Relaxed structures from a DFT study of a free-standing 1.82 nm thick (110) film of NiAl (Pm-3m); 9 atomic layers

They can include metastable forms, forms that only their symmetry keeps from distorting, and reference structures, such as a clean host or a free molecule. Many lattices were held, and may come from another functional.

A film (9 Al and 9 Ni atoms), relaxed in r2SCAN:
18
Lattice="2.8616 0 0 0 4.0469 0 0 0 31.2" pbc="T T F"
Al 1.431 2.023 7.425
Ni 0 0 7.602
Al 1.431 0 9.517
Ni 0 2.023 9.542
Ni 0 0 11.537
Al 1.431 2.023 11.553
Al 1.431 0 13.572
Ni 0 2.023 13.577
Ni 0 0 15.6
Al 1.431 2.023 15.6
Al 1.431 0 17.628
Ni 0 2.023 17.623
Al 1.431 2.023 19.647
Ni 0 0 19.663
Al 1.431 0 21.683
Ni 0 2.023 21.658
Ni 0 0 23.598
Al 1.431 2.023 23.775
